Relaxed structures: Fm-3m TaC(100) on P42/mnm MgH2(100)

4 cells of TaC(100) on 3 of MgH2(100), with [001] along [010]; the film is strained by +0.6% and +0.3% in the plane and +0.1% along its normal. The learned potential PET-MAD placed the film on the substrate, for up to three pairs of terminations. DFT then relaxed up to 6 Å on each side of the interface, with the rest of the substrate held and the rest of the film rigid, and the same atoms of each slab alone.

The interface (24 C, 54 H, 27 Mg and 24 Ta atoms), relaxed in r2SCAN+rVV10:
129
Lattice="0 4.4675 0 -8.9631 0 0 0 0 46.08" pbc="T T F"
H -7.473 0.658 6.797
H -4.485 0.658 6.797
H -1.498 0.658 6.797
Mg -5.978 0.104 7.764
Mg -2.99 0.104 7.764
Mg -0.003 0.104 7.764
H -7.471 3.487 8.597
H -4.484 3.487 8.597
H -1.496 3.487 8.597
H -5.975 1.291 9.225
H -2.987 1.291 9.225
H 0.001 1.291 9.225
Mg -7.467 2.234 10.036
Mg -4.48 2.234 10.036
Mg -1.492 2.234 10.036
H -8.961 3.107 10.906
H -5.974 3.107 10.906
H -2.986 3.107 10.906
H -7.468 0.877 11.406
H -4.481 0.877 11.406
H -1.493 0.877 11.406
Mg -5.975 0 12.257
Mg -2.988 0 12.257
Mg 0 0 12.257
H -7.469 3.596 13.129
H -4.482 3.596 13.129
H -1.494 3.596 13.129
H -5.975 1.362 13.619
H -2.988 1.362 13.619
H 0 1.362 13.619
Mg -7.469 2.234 14.491
Mg -4.482 2.234 14.491
Mg -1.494 2.234 14.491
H -5.975 3.106 15.363
H -2.988 3.106 15.363
H 0 3.106 15.363
H -7.469 0.872 15.852
H -4.482 0.872 15.852
H -1.494 0.872 15.852
Mg -5.975 0 16.724
Mg -2.988 0 16.724
Mg 0 0 16.724
H -7.469 3.596 17.596
H -4.482 3.596 17.596
H -1.494 3.596 17.596
H -5.975 1.362 18.086
H -2.988 1.362 18.086
H 0 1.362 18.086
Mg -7.469 2.234 18.958
Mg -4.482 2.234 18.958
Mg -1.494 2.234 18.958
H -5.975 3.106 19.83
H -2.988 3.106 19.83
H 0 3.106 19.83
H -7.469 0.872 20.32
H -4.482 0.872 20.32
H -1.494 0.872 20.32
Mg -8.96 0 21.173
Mg -5.971 0.013 21.206
Mg -2.999 4.465 21.195
H -7.472 3.623 22.086
H -4.492 3.599 22.098
H -1.489 3.609 22.056
H -8.926 1.39 22.453
H -3.034 1.393 22.508
H -5.972 1.381 22.591
Mg -1.504 2.186 23.319
Mg -7.477 2.241 23.399
Mg -4.476 2.269 23.514
H -2.922 3.12 24.328
H -0.05 2.84 24.401
H -6.035 3.176 24.352
H -1.379 0.735 24.588
H -4.462 0.936 24.842
H -7.415 1.079 24.988
Mg -6.038 0.019 25.712
Mg -2.782 0.022 25.699
Mg -0.14 1.578 25.892
H -0.035 4.06 26.334
H -2.182 1.836 26.366
H -4.412 3.773 26.395
C -6.673 4.037 28.004
C -8.921 1.802 28.101
C -4.44 1.782 28.137
C -2.212 4.037 28.098
Ta -2.254 1.807 28.242
Ta -8.885 4.024 28.206
Ta -6.635 1.811 28.311
Ta -4.471 4.004 28.266
Ta -8.951 1.795 30.365
C -6.674 1.801 30.355
Ta -4.408 1.789 30.417
C -2.196 1.801 30.43
C -8.922 4.031 30.407
Ta -6.701 4.043 30.406
C -4.439 4.029 30.436
Ta -2.178 4.037 30.372
C -8.921 1.799 32.626
Ta -6.673 1.797 32.573
C -4.438 1.797 32.643
Ta -2.2 1.795 32.601
Ta -8.902 4.035 32.584
C -6.68 4.033 32.631
Ta -4.456 4.031 32.597
C -2.196 4.032 32.629
Ta -8.92 1.798 34.852
C -6.68 1.798 34.852
Ta -4.439 1.798 34.852
C -2.198 1.798 34.852
C -8.92 4.032 34.852
Ta -6.68 4.032 34.852
C -4.439 4.032 34.852
Ta -2.198 4.032 34.852
Ta -6.68 1.798 37.022
Ta -2.199 1.798 37.022
Ta -8.921 4.032 37.022
Ta -4.44 4.032 37.022
C -8.923 1.797 37.098
C -4.441 1.797 37.098
C -6.682 4.031 37.098
C -2.2 4.031 37.098
Ta -8.918 1.801 39.154
Ta -4.437 1.801 39.154
Ta -6.678 4.035 39.154
Ta -2.196 4.035 39.154
C -6.678 1.799 39.373
C -2.196 1.799 39.373
C -8.919 4.033 39.373
C -4.437 4.033 39.373

The strained slab of Fm-3m TaC(100) alone (24 C and 24 Ta atoms), relaxed in r2SCAN+rVV10:
48
Lattice="0 4.4675 0 -8.9631 0 0 0 0 25.6" pbc="T T F"
C -8.936 1.819 7.18
C -4.454 1.819 7.18
C -6.695 4.053 7.18
C -2.214 4.053 7.18
Ta -6.695 1.819 7.363
Ta -2.214 1.819 7.363
Ta -8.936 4.053 7.363
Ta -4.454 4.053 7.363
C -6.695 1.819 9.433
C -2.214 1.819 9.433
C -8.936 4.053 9.434
C -4.454 4.053 9.434
Ta -8.936 1.819 9.489
Ta -4.454 1.82 9.489
Ta -6.695 4.053 9.489
Ta -2.214 4.053 9.489
Ta -6.696 1.818 11.644
Ta -2.214 1.818 11.644
Ta -8.936 4.054 11.645
Ta -4.454 4.053 11.645
C -8.936 1.819 11.695
C -4.455 1.819 11.695
C -6.695 4.053 11.695
C -2.214 4.053 11.695
Ta -8.936 1.819 13.909
C -6.695 1.819 13.909
Ta -4.455 1.819 13.909
C -2.214 1.819 13.909
C -8.936 4.053 13.909
Ta -6.695 4.053 13.909
C -4.455 4.053 13.909
Ta -2.214 4.053 13.909
Ta -6.696 1.819 16.079
Ta -2.215 1.819 16.079
Ta -8.937 4.052 16.079
Ta -4.455 4.052 16.079
C -8.938 1.818 16.155
C -4.457 1.818 16.155
C -6.698 4.052 16.155
C -2.216 4.052 16.155
Ta -8.934 1.821 18.211
Ta -4.452 1.821 18.211
Ta -6.693 4.055 18.211
Ta -2.212 4.055 18.211
C -6.694 1.819 18.43
C -2.212 1.819 18.43
C -8.934 4.053 18.43
C -4.453 4.053 18.43
